Relaxed surfaces of InAl4P5 (I-4)

Miller indices refer to the conventional cell with roughly a = 8.8 Å, c = 5.5 Å. A slab's termination, or an adsorbate's site, needn't be the most stable one. Unless it was free, the lattice is the bulk crystal's, which may come from another functional.

A (120) slab (24 Al, 6 In and 30 P atoms), relaxed in r2SCAN+rVV10:
60
Lattice="5.5506 0 0 0 19.5986 0 0 0 24.3431" pbc="T T F"
P 4.063 0.046 6.962
P 4.297 11.613 7.062
P 4.328 15.806 7.075
P 4.204 3.926 7.151
P 4.168 7.813 7.159
In 3.073 13.716 7.643
Al 3.066 1.994 7.707
Al 3.086 9.764 7.746
Al 3.092 17.668 7.671
Al 3.077 5.861 7.75
In 5.442 0.006 9.123
Al 5.457 3.925 9.146
Al 5.465 7.861 9.125
Al 5.445 11.714 9.128
P 1.223 5.891 9.153
Al 5.45 15.691 9.151
P 1.376 17.547 9.245
P 1.364 2.064 9.288
P 1.303 9.791 9.26
P 1.186 13.704 9.314
P 3.997 11.772 11.043
P 4.083 15.679 11.138
P 4.183 3.816 11.173
P 4.197 7.941 11.157
Al 2.704 9.788 11.206
Al 2.675 13.748 11.187
Al 2.682 17.613 11.238
Al 2.689 1.968 11.273
In 2.698 5.882 11.251
P 3.994 19.589 11.254
Al 5.457 0.026 13.105
Al 5.479 7.851 13.137
In 5.474 11.757 13.092
Al 5.464 15.671 13.07
P 1.219 17.648 13.089
P 1.308 1.96 13.206
Al 5.451 3.891 13.156
P 1.421 9.698 13.186
P 1.407 13.822 13.17
P 1.222 5.867 13.3
P 3.961 3.935 15.029
P 4.152 0.092 15.098
P 4.078 7.848 15.083
P 4.14 15.575 15.055
Al 2.675 1.948 15.192
Al 2.67 5.925 15.216
Al 2.689 9.777 15.218
P 3.998 11.747 15.19
Al 2.682 13.714 15.197
In 2.667 17.632 15.22
Al 0.311 7.875 16.597
Al 0.301 11.778 16.593
Al 0.291 15.645 16.636
In 0.298 3.922 16.7
Al 0.317 19.569 16.672
P 1.393 9.826 17.185
P 1.429 13.712 17.192
P 1.553 1.833 17.268
P 1.522 6.025 17.281
P 1.288 17.593 17.381

A (312) slab (24 Al, 6 In and 30 P atoms), relaxed in r2SCAN+rVV10 with the first 20 atoms held:
60
Lattice="6.7906 0 0 2.2537 16.0092 0 0 0 24.3793" pbc="T T F"
P 5.713 4.034 11.092
Al 1.143 3.23 11.207
Al 5.678 6.397 11.231
P 3.407 7.069 11.205
In 3.388 9.608 11.215
P 7.785 10.453 11.235
Al 7.892 12.814 11.193
P 5.649 13.61 11.215
Al 5.63 15.989 11.227
P 1.183 0.865 11.326
P 2.31 13.641 13.053
P 4.542 0.668 13.166
In 4.522 3.206 13.176
P 2.129 4.051 13.196
Al 2.235 6.413 13.154
P 6.783 7.208 13.176
Al 6.764 9.588 13.189
Al 4.531 12.837 13.168
Al 2.275 16.004 13.192
P 4.571 10.473 13.287
P 1.137 0.777 6.981
P 5.584 3.766 7.1
P 3.137 7.182 7.139
P 7.798 10.345 7.165
P 5.586 13.576 7.188
Al 0.879 2.956 7.715
In 5.365 6.188 7.67
Al 3.044 9.416 7.727
Al 7.595 12.57 7.748
Al 5.358 15.821 7.71
P 4.591 10.449 9.124
In 0.043 0.024 9.174
Al 4.542 3.221 9.156
Al 2.267 6.417 9.201
Al 6.815 9.643 9.193
Al 4.581 12.821 9.192
P 4.441 0.858 9.297
P 2.29 4.024 9.254
P 2.303 13.499 9.255
P 6.859 7.282 9.371
P 3.461 7.265 15.015
P 1.161 0.819 15.117
P 7.946 10.297 15.131
P 5.55 13.679 15.133
Al 3.416 0.03 15.186
Al 1.15 3.198 15.22
Al 5.681 6.464 15.198
Al 3.433 9.632 15.218
In 7.939 12.835 15.211
P 5.735 4.081 15.259
Al 4.255 2.954 16.652
In 1.958 6.195 16.726
Al 6.422 9.404 16.652
Al 4.179 12.631 16.691
Al 8.787 15.805 16.662
P 4.472 0.716 17.18
P 4.407 10.386 17.237
P 2.187 3.769 17.269
P 6.524 7.192 17.289
P 2.221 13.624 17.404

A (211) slab (16 Al, 4 In and 20 P atoms), relaxed in r2SCAN+rVV10 with the first 14 atoms held:
40
Lattice="6.7906 0 0 3.3879 9.8057 0 0 0 26.8743" pbc="T T F"
P 7.918 9.801 11.505
Al 3.37 9.018 11.643
P 3.263 6.712 12.156
In 5.656 5.88 12.306
P 5.676 3.391 12.804
Al 1.156 2.737 12.964
P 1.191 0.394 13.301
Al 6.799 9.435 13.574
Al 2.242 6.256 14.244
P 6.84 7.142 14.163
P 2.261 3.921 14.707
Al 4.504 3.138 14.845
P 4.397 0.832 15.358
In 0 0 15.507
P 7.794 8.964 7.59
Al 4.007 1.406 7.959
P 3.219 5.789 8.16
Al 3.031 8.1 8.339
In 1.457 1.982 8.871
P 5.695 2.784 8.865
Al 5.279 5.099 8.876
P 4.528 9.318 9.602
Al 6.793 8.598 9.717
P 6.871 6.26 10.087
Al 2.318 5.475 10.351
Al 4.576 2.332 11.044
P 2.354 3.197 10.959
P 3.343 7.319 15.959
Al 5.616 6.715 16.183
P 5.729 4.349 16.51
Al 7.985 3.689 16.849
P 1.286 1.362 17.281
Al 3.398 0.297 17.5
P 6.309 7.87 18.116
Al 2.883 6.755 18.191
In 4.334 3.436 18.447
Al 6.741 0.288 18.818
P 2.143 4.652 18.794
P 4.632 1.122 19.367
P 4.434 8.069 19.409

A (110) slab (24 Al, 6 In and 30 P atoms), relaxed in r2SCAN+rVV10 with the first 34 atoms held:
60
Lattice="6.7906 0 0 2.2537 10.1317 0 0 0 32.9329" pbc="T T F"
Al 6.809 3.053 11.513
Al 4.541 8.119 11.513
P 5.6 1.089 12.05
P 3.331 6.155 12.05
Al 3.379 1.509 12.745
Al 7.902 6.575 12.745
P 6.916 4.515 13.368
P 4.647 9.581 13.368
In 0 0 14.009
In 4.522 5.066 14.009
P 3.339 2.914 14.651
P 7.861 7.979 14.651
Al 1.146 3.55 15.274
Al 5.668 8.616 15.274
P 6.771 1.614 15.969
P 4.503 6.68 15.969
Al 4.501 2.019 16.506
Al 2.232 7.085 16.506
P 3.395 0 17.108
P 1.127 5.066 17.108
Al 1.153 0.52 17.71
Al 5.675 5.586 17.71
P 4.466 3.622 18.248
P 2.197 8.688 18.248
Al 2.245 4.042 18.942
Al 6.767 9.108 18.942
P 1.259 1.982 19.565
P 5.781 7.048 19.565
In 5.656 2.533 20.207
In 3.388 7.599 20.207
P 4.473 0.381 20.849
P 2.205 5.446 20.849
Al 2.28 1.017 21.471
Al 6.802 6.083 21.471
P 1.663 2.951 7.433
P 4.579 0.324 8.24
In 6.122 2.285 8.159
In 4.372 7.165 8.201
P 2.04 5.021 8.337
Al 2.507 1.195 9.016
Al 6.838 5.903 9.25
P 3.478 9.253 9.624
P 5.499 4.107 9.823
Al 7.942 9.67 10.176
Al 3.219 4.5 10.355
P 6.825 7.625 10.88
P 2.239 2.484 10.989
P 3.313 9.236 22.112
P 5.611 4.139 22.183
Al 7.855 9.686 22.675
Al 3.367 4.627 22.796
P 2.189 2.532 23.356
P 7.352 7.491 23.379
Al 6.626 2.569 23.553
Al 2.902 8.056 24.18
Al 3.228 0.816 24.622
P 5.562 0.859 24.651
P 3.755 5.963 24.675
Al 5.482 7.488 24.708
P 4.383 9.246 25.707
